Relaxed structures from a DFT study of La on Ti's site in a stack of monoclinic HfO2(001) between Ti3AlC(001) electrodes

They can include metastable forms and reference structures, such as a clean host or a free molecule. Learned potentials proposed many of the starting structures, and made any amorphous part.

A periodic cell (Al24C16Hf60LaO120Ti55, net moment 0.8 μB), relaxed in r2SCAN:
276
Lattice="11.465 0 0 0.1213 11.555 0 -0.1703 -0.0264 27.0617" pbc="T T T"
Al 5.219 0.029 0.001
Al 10.955 0.026 0.034
Ti 2.535 6.062 0.022
Al 8.24 3.083 0.209
Al 5.384 5.786 0.188
Al 2.485 8.806 0.156
Ti 1.025 1.575 1.81
Ti 3.854 1.562 1.84
Ti 6.813 10.214 1.818
C 2.406 0.111 1.942
Ti 1.05 4.42 1.868
Ti 9.671 7.302 1.909
C 8.151 0.097 2.004
Ti 6.704 1.522 1.996
Ti 9.623 1.521 2.026
C 11.053 2.985 2.025
Ti 3.862 4.394 2.005
C 8.225 5.876 2.042
Ti 1.022 7.278 2.026
Ti 6.851 7.363 1.962
C 5.371 8.756 1.961
C 11.113 8.762 1.993
Ti 1.065 10.233 2.035
Ti 3.975 10.226 1.988
Ti 9.659 10.183 1.953
C 5.317 2.989 2.067
Ti 9.675 4.465 2.114
C 2.48 5.872 2.085
Ti 3.948 7.294 2.096
Ti 6.763 4.45 2.208
Ti 8.07 0.021 4.077
Al 5.268 0.095 4.084
Al 11.015 0.109 4.076
Ti 2.454 0.2 4.051
Ti 5.217 2.9 4.146
Al 2.446 2.978 4.105
Al 8.189 2.957 4.126
Ti 11.165 3.009 4.117
Al 5.331 5.881 4.139
Al 11.083 5.866 4.147
Ti 11.028 8.692 4.088
Al 2.505 8.759 4.097
Ti 5.45 8.837 4.068
Al 8.232 8.761 4.086
Ti 2.407 5.769 4.157
Ti 8.266 5.966 4.163
Ti 9.611 1.514 6.119
Ti 6.742 4.423 6.128
Ti 3.933 7.309 6.149
C 5.357 8.765 6.149
Ti 1.055 10.206 6.079
C 2.4 0.096 6.151
C 8.146 0.086 6.166
Ti 6.681 1.47 6.243
C 5.321 2.958 6.247
C 11.038 2.988 6.217
Ti 3.855 4.384 6.246
Ti 9.636 4.442 6.196
Ti 6.82 7.356 6.224
C 11.085 8.74 6.205
Ti 9.633 10.149 6.158
Ti 3.98 10.247 6.187
Ti 1.052 1.605 6.261
C 2.483 5.875 6.276
C 8.184 5.865 6.316
Ti 1.01 7.269 6.264
Ti 6.778 10.227 6.281
Ti 3.865 1.522 6.35
Ti 1.037 4.428 6.382
Ti 9.651 7.273 6.386
Al 10.988 0.122 8.046
Al 8.191 2.886 8.028
Al 2.537 8.856 8.041
Al 5.349 5.84 8.101
Ti 5.309 8.596 8.242
Al 8.109 8.884 8.238
Ti 2.229 0.009 8.261
Al 5.26 0.05 8.311
Ti 8.214 0.133 8.29
Al 2.539 3.056 8.284
Ti 5.288 3.168 8.329
Al 11.003 5.695 8.299
Ti 11.049 2.832 8.365
Ti 2.605 6.132 8.413
Ti 8.1 5.473 8.468
La 11.096 8.843 8.804
O 3.611 3.176 9.883
O 2.506 0.747 9.99
O 8.11 0.986 10.081
O 10.787 6.226 10.082
O 5.686 8.251 10.126
O 0.283 2.462 10.315
O 5.319 11.47 10.265
O 7.718 4.908 10.512
O 2.749 6.723 10.459
Hf 11.011 4.235 10.94
Hf 6.429 6.441 10.883
Hf 4.107 1.534 11.011
Hf 2.073 8.508 11.04
O 10.148 9.251 10.979
Hf 7.825 2.837 11.076
Hf 8.953 10.906 11.063
Hf 0.885 0.716 11.22
Hf 3.264 4.907 11.181
O 5.869 2.533 11.449
Hf 5.61 9.789 11.38
Hf 10.062 7.382 11.597
O 10.434 0.31 11.683
O 1.307 4.693 11.716
O 8.084 7.288 11.71
O 3.643 9.484 11.685
O 9.67 3.142 12.122
O 5.148 5.362 12.075
O 0.625 7.673 12.305
O 7.501 10.017 12.285
O 2.793 0.789 12.427
O 3.596 3.178 12.543
O 1.348 10.169 12.522
O 8.129 0.956 12.622
O 10.459 5.548 12.646
O 5.835 7.887 12.658
O 7.428 3.822 13.048
O 0.538 1.682 13.074
O 2.917 6.097 13.113
O 5.205 10.88 13.139
Hf 5.466 3.559 13.438
Hf 9.996 1.272 13.487
Hf 0.926 5.85 13.547
O 9.773 8.291 13.461
Hf 3.161 10.506 13.542
Hf 7.706 8.171 13.614
Hf 6.859 -0.014 13.947
Hf 9.106 4.533 13.897
Hf 4.564 6.869 13.928
Hf 0.071 9.201 13.932
Hf 2.285 2.258 13.974
O 5.852 1.747 14.252
O 1.348 4.05 14.337
O 8.117 6.293 14.271
O 3.617 8.655 14.293
O 10.528 10.97 14.251
O 5.48 5.165 14.835
O 10.051 2.893 14.852
O 0.972 7.485 14.916
O 7.835 9.815 14.93
O 3.157 0.543 14.967
O 8.515 0.828 15.188
O 3.941 3.13 15.173
O 10.858 5.451 15.195
O 6.287 7.756 15.232
O 1.71 10.074 15.181
O 1.222 1.953 15.791
O 8.113 4.253 15.752
O 3.603 6.596 15.821
O 5.945 11.232 15.809
O 10.585 8.953 15.868
Hf 4.824 1.442 16.136
Hf 0.262 3.766 16.137
Hf 7.169 6.045 16.146
Hf 9.525 10.68 16.141
Hf 2.609 8.369 16.157
Hf 8.577 2.442 16.541
Hf 1.678 0.136 16.585
Hf 4.002 4.741 16.55
Hf 10.924 7.077 16.557
Hf 6.351 9.394 16.585
O 6.562 2.178 16.899
O 1.998 4.498 16.91
O 8.901 6.782 16.918
O 4.337 9.135 16.911
O 11.248 11.44 16.903
O 10.455 2.73 17.484
O 5.897 5.032 17.515
O 1.354 7.337 17.54
O 8.258 9.66 17.544
O 3.579 0.412 17.557
O 8.851 0.569 17.783
O 4.281 2.867 17.773
O 11.199 5.197 17.808
O 6.637 7.496 17.819
O 2.073 9.805 17.831
O 1.302 1.104 18.431
O 8.191 3.491 18.368
O 10.544 8.056 18.422
O 5.977 10.349 18.44
O 3.648 5.696 18.45
Hf 10.748 0.851 18.744
Hf 6.186 3.164 18.733
Hf 1.633 5.462 18.77
Hf 8.53 7.792 18.784
Hf 3.968 10.089 18.789
Hf 3.041 1.832 19.187
Hf 9.911 4.19 19.162
Hf 5.374 6.482 19.196
Hf 0.8 8.763 19.202
Hf 7.722 11.097 19.187
O 6.652 1.348 19.532
O 2.02 3.59 19.502
O 4.365 8.244 19.538
O 11.35 10.583 19.583
O 9.049 6.022 19.655
O 10.795 2.507 20.047
O 1.698 7.088 20.143
O 3.92 0.145 20.157
O 6.296 4.783 20.164
O 8.604 9.411 20.166
O 4.712 2.748 20.346
O 9.276 0.419 20.369
O 0.156 5.04 20.447
O 7.042 7.363 20.421
O 2.479 9.656 20.528
O 8.818 3.859 20.958
O 11.186 8.434 21.028
O 6.678 10.818 21.02
O 1.993 1.499 21.087
O 4.392 6.191 21.07
Hf 5.554 1.018 21.337
Hf 1.018 3.314 21.337
Hf 7.934 5.661 21.436
Hf 3.417 7.954 21.432
Hf 10.305 10.291 21.396
Hf 9.252 2.054 21.721
Hf 4.869 4.332 21.79
Hf 0.251 6.65 21.821
Hf 7.123 9.001 21.831
Hf 2.487 11.233 21.912
O 2.817 3.967 22.102
O 7.294 1.653 22.224
O 5.107 8.754 22.197
O 0.526 10.92 22.351
O 11.144 2.297 22.519
O 9.743 5.974 22.494
O 2.121 6.869 22.671
O 4.258 0.041 22.781
O 6.692 4.646 22.829
O 9.085 9.228 22.767
O 9.569 0.234 22.94
O 5.039 2.463 22.887
O 7.435 7.201 22.97
O 0.557 4.732 23.12
O 2.853 9.349 23.273
O 8.863 3.149 23.577
O 11.332 7.762 23.618
O 4.44 5.306 23.667
O 6.795 10.07 23.681
O 1.944 0.698 23.868
Hf 2.495 4.878 23.92
Hf -0.058 0.843 23.96
Hf 6.977 2.547 24.087
Hf 9.319 7.369 24.056
Hf 4.81 9.797 24.099
Hf 3.772 1.585 24.31
Hf 10.33 4.285 24.265
Hf 6.133 6.185 24.414
Hf 8.662 10.669 24.375
Hf 1.625 8.151 24.482
O 7.62 0.811 24.947
O 5.305 7.978 24.855
O 2.637 3.197 25.005
O 8.153 5.982 25.017
O 11.132 2.583 25.054
O 2.225 6.394 25.164
O 5.347 2.358 25.299
O 10.594 11.203 25.29
O 9.048 8.85 25.421
O 4.277 11.449 25.401
Al 2.362 3.022 26.93
Ti 10.827 3.01 26.947
Al 10.839 5.803 26.93
Ti 5.118 8.486 26.883
Ti 2.481 11.428 26.909
Ti 7.857 0.364 26.973
Ti 5.408 3.087 27.047
Ti 7.933 5.67 26.963
Ti 10.972 8.712 26.952
Al 8.156 8.808 27.059

A periodic cell (Al24C16Hf60LaO120Ti55, net moment 0.7 μB), relaxed in r2SCAN:
276
Lattice="11.465 0 0 0.1213 11.555 0 -0.1703 -0.0264 27.0617" pbc="T T T"
Al 5.221 0.029 0.002
Al 10.957 0.025 0.035
Ti 2.538 6.061 0.023
Al 8.241 3.082 0.21
Al 5.386 5.785 0.189
Al 2.486 8.806 0.158
Ti 1.027 1.575 1.811
Ti 3.855 1.561 1.841
Ti 6.814 10.213 1.818
C 2.407 0.11 1.943
Ti 1.051 4.419 1.869
Ti 9.672 7.301 1.909
C 8.152 0.096 2.005
Ti 6.705 1.521 1.997
Ti 9.624 1.52 2.027
C 11.054 2.984 2.026
Ti 3.864 4.393 2.006
C 8.226 5.875 2.042
Ti 1.023 7.278 2.027
Ti 6.852 7.362 1.962
C 5.373 8.755 1.962
C 11.114 8.761 1.994
Ti 1.066 10.233 2.036
Ti 3.976 10.226 1.989
Ti 9.66 10.182 1.953
C 5.319 2.989 2.068
Ti 9.676 4.464 2.115
C 2.481 5.871 2.086
Ti 3.949 7.294 2.097
Ti 6.765 4.449 2.208
Ti 8.071 0.021 4.078
Al 5.269 0.094 4.085
Al 11.016 0.108 4.076
Ti 2.455 0.2 4.052
Ti 5.219 2.899 4.147
Al 2.448 2.978 4.106
Al 8.19 2.956 4.126
Ti 11.167 3.008 4.117
Al 5.332 5.88 4.14
Al 11.085 5.866 4.148
Ti 11.03 8.691 4.089
Al 2.506 8.758 4.097
Ti 5.452 8.836 4.069
Al 8.234 8.761 4.087
Ti 2.408 5.769 4.158
Ti 8.267 5.966 4.163
Ti 9.612 1.514 6.12
Ti 6.745 4.421 6.129
Ti 3.933 7.308 6.149
C 5.359 8.764 6.149
Ti 1.057 10.205 6.079
C 2.401 0.096 6.152
C 8.148 0.086 6.167
Ti 6.682 1.469 6.244
C 5.323 2.958 6.247
C 11.039 2.987 6.217
Ti 3.858 4.385 6.246
Ti 9.639 4.443 6.197
Ti 6.821 7.354 6.225
C 11.087 8.739 6.206
Ti 9.634 10.148 6.159
Ti 3.98 10.247 6.186
Ti 1.052 1.604 6.263
C 2.484 5.875 6.277
C 8.185 5.865 6.315
Ti 1.011 7.268 6.266
Ti 6.78 10.225 6.281
Ti 3.866 1.521 6.351
Ti 1.039 4.426 6.382
Ti 9.652 7.273 6.386
Al 10.989 0.123 8.046
Al 8.193 2.886 8.029
Al 2.538 8.855 8.043
Al 5.351 5.84 8.102
Ti 5.308 8.598 8.243
Al 8.108 8.881 8.24
Ti 2.231 0.008 8.262
Al 5.261 0.048 8.31
Ti 8.213 0.13 8.291
Al 2.541 3.056 8.284
Ti 5.291 3.168 8.329
Al 11.008 5.699 8.296
Ti 11.051 2.833 8.365
Ti 2.607 6.131 8.414
Ti 8.105 5.478 8.468
La 11.096 8.846 8.805
O 3.613 3.176 9.883
O 2.507 0.748 9.991
O 8.111 0.985 10.082
O 10.779 6.221 10.08
O 5.69 8.251 10.125
O 0.284 2.462 10.315
O 5.32 11.47 10.265
O 7.717 4.905 10.515
O 2.75 6.721 10.46
Hf 11.01 4.234 10.941
Hf 6.43 6.44 10.884
Hf 4.108 1.533 11.012
Hf 2.074 8.507 11.041
O 10.151 9.253 10.984
Hf 7.826 2.835 11.078
Hf 8.955 10.906 11.064
Hf 0.885 0.717 11.22
Hf 3.265 4.905 11.183
Hf 5.611 9.788 11.38
O 5.869 2.532 11.45
Hf 10.062 7.381 11.598
O 10.435 0.311 11.684
O 1.306 4.693 11.716
O 8.084 7.288 11.71
O 3.644 9.484 11.686
O 9.671 3.141 12.123
O 5.149 5.361 12.076
O 0.625 7.67 12.305
O 7.502 10.017 12.285
O 2.793 0.788 12.428
O 3.596 3.177 12.543
O 1.348 10.167 12.523
O 8.129 0.956 12.623
O 10.458 5.548 12.647
O 5.835 7.886 12.658
O 0.539 1.681 13.075
O 7.428 3.821 13.05
O 2.917 6.095 13.114
O 5.205 10.88 13.139
Hf 5.467 3.558 13.44
Hf 9.997 1.272 13.488
Hf 0.926 5.849 13.548
O 9.773 8.288 13.462
Hf 3.162 10.505 13.543
Hf 7.706 8.17 13.614
Hf 9.106 4.532 13.899
Hf 4.565 6.868 13.929
Hf 0.071 9.2 13.932
Hf 6.981 11.54 13.947
Hf 2.286 2.258 13.975
O 5.852 1.746 14.253
O 1.348 4.048 14.337
O 8.117 6.292 14.271
O 3.617 8.654 14.294
O 10.528 10.969 14.251
O 5.48 5.164 14.836
O 10.052 2.892 14.853
O 0.973 7.484 14.916
O 7.835 9.814 14.931
O 3.158 0.542 14.968
O 8.516 0.828 15.188
O 3.941 3.129 15.173
O 10.858 5.451 15.196
O 6.287 7.755 15.232
O 1.711 10.073 15.181
O 1.223 1.953 15.792
O 8.113 4.252 15.753
O 3.604 6.595 15.822
O 5.945 11.231 15.809
O 10.586 8.952 15.869
Hf 4.825 1.441 16.137
Hf 0.262 3.765 16.138
Hf 7.169 6.044 16.147
Hf 9.525 10.679 16.142
Hf 2.609 8.368 16.157
Hf 8.577 2.442 16.542
Hf 1.679 0.135 16.586
Hf 4.002 4.74 16.551
Hf 10.925 7.076 16.558
Hf 6.351 9.393 16.585
O 6.562 2.177 16.9
O 1.998 4.497 16.91
O 8.901 6.782 16.918
O 4.338 9.134 16.911
O 11.248 11.44 16.903
O 10.455 2.729 17.485
O 5.898 5.031 17.516
O 1.354 7.336 17.541
O 8.259 9.659 17.545
O 3.58 0.411 17.558
O 8.851 0.568 17.784
O 4.282 2.866 17.774
O 11.199 5.196 17.809
O 6.637 7.495 17.82
O 2.073 9.804 17.832
O 1.302 1.103 18.432
O 8.192 3.49 18.37
O 10.545 8.054 18.423
O 5.978 10.348 18.441
O 3.649 5.695 18.451
Hf 10.748 0.85 18.745
Hf 6.186 3.163 18.734
Hf 1.634 5.461 18.77
Hf 8.53 7.791 18.785
Hf 3.968 10.088 18.79
Hf 3.042 1.83 19.188
Hf 9.912 4.189 19.163
Hf 5.375 6.481 19.197
Hf 0.801 8.761 19.202
Hf 7.722 11.096 19.188
O 6.653 1.347 19.533
O 2.02 3.589 19.503
O 4.365 8.242 19.539
O 11.351 10.582 19.583
O 9.049 6.021 19.656
O 10.795 2.506 20.049
O 1.698 7.087 20.144
O 3.92 0.143 20.158
O 6.296 4.782 20.166
O 8.605 9.409 20.167
O 4.713 2.746 20.347
O 9.277 0.418 20.37
O 0.157 5.039 20.448
O 7.043 7.362 20.422
O 2.479 9.654 20.528
O 8.819 3.858 20.959
O 11.187 8.433 21.029
O 6.679 10.817 21.021
O 1.994 1.498 21.088
O 4.393 6.19 21.071
Hf 5.554 1.017 21.338
Hf 1.019 3.313 21.338
Hf 7.935 5.66 21.437
Hf 3.418 7.953 21.433
Hf 10.305 10.289 21.396
Hf 9.252 2.053 21.722
Hf 4.871 4.331 21.791
Hf 0.251 6.649 21.822
Hf 7.124 9 21.832
Hf 2.488 11.232 21.913
O 2.818 3.967 22.102
O 7.295 1.651 22.226
O 5.108 8.753 22.198
O 0.526 10.919 22.352
O 11.144 2.298 22.52
O 9.745 5.974 22.494
O 2.122 6.868 22.672
O 4.259 0.04 22.782
O 6.693 4.644 22.831
O 9.086 9.227 22.767
O 9.57 0.232 22.94
O 5.039 2.462 22.888
O 7.436 7.2 22.971
O 0.558 4.732 23.121
O 2.853 9.348 23.274
O 8.864 3.147 23.579
O 11.334 7.76 23.62
O 4.441 5.306 23.667
O 6.795 10.069 23.681
O 1.944 0.698 23.868
Hf 2.497 4.877 23.921
Hf -0.058 0.842 23.96
Hf 6.977 2.545 24.088
Hf 9.32 7.367 24.058
Hf 4.81 9.796 24.1
Hf 3.772 1.585 24.311
Hf 10.332 4.282 24.265
Hf 6.134 6.185 24.416
Hf 8.662 10.668 24.375
Hf 1.627 8.15 24.483
O 7.621 0.81 24.949
O 5.306 7.978 24.855
O 2.637 3.197 25.006
O 8.154 5.981 25.017
O 11.135 2.581 25.056
O 2.226 6.393 25.165
O 5.347 2.356 25.3
O 10.594 11.204 25.291
O 9.049 8.85 25.421
O 4.278 11.449 25.401
Al 2.363 3.021 26.931
Ti 10.828 3.009 26.948
Al 10.84 5.801 26.93
Ti 5.117 8.485 26.884
Ti 2.483 11.427 26.91
Ti 7.86 0.363 26.974
Ti 5.408 3.088 27.048
Ti 7.934 5.668 26.962
Ti 10.973 8.712 26.953
Al 8.157 8.806 27.059
